Relaxed structures: BN on WSSe

In the stack, the two sheets are strained by up to about 3% to share a cell.

The stack (B7N7S4Se4W4), relaxed in r2SCAN+rVV10:
26
Lattice="6.5469 0 0 -3.2735 5.6698 0 0 0 20.7716" pbc="T T F"
S 0 1.89 7.011
S 3.273 1.89 7.011
S -1.637 4.725 7.011
S 1.637 4.725 7.011
W 0 0 8.53
W 3.274 0 8.53
W -1.637 2.835 8.53
W 1.637 2.835 8.53
Se -0.001 1.89 10.219
Se 3.274 1.89 10.219
Se -1.636 4.725 10.219
Se 1.637 4.724 10.219
B 0.31 0.17 13.773
N 3.116 0.709 13.771
B 4.519 0.98 13.77
N 0.778 1.52 13.774
B 2.181 1.79 13.771
N 4.986 2.33 13.769
B -0.157 2.6 13.77
N 2.648 3.14 13.771
B 4.051 3.41 13.771
N 0.31 3.95 13.77
B 1.713 4.22 13.77
N -2.029 4.76 13.777
B -0.626 5.029 13.771
N 2.181 5.57 13.773
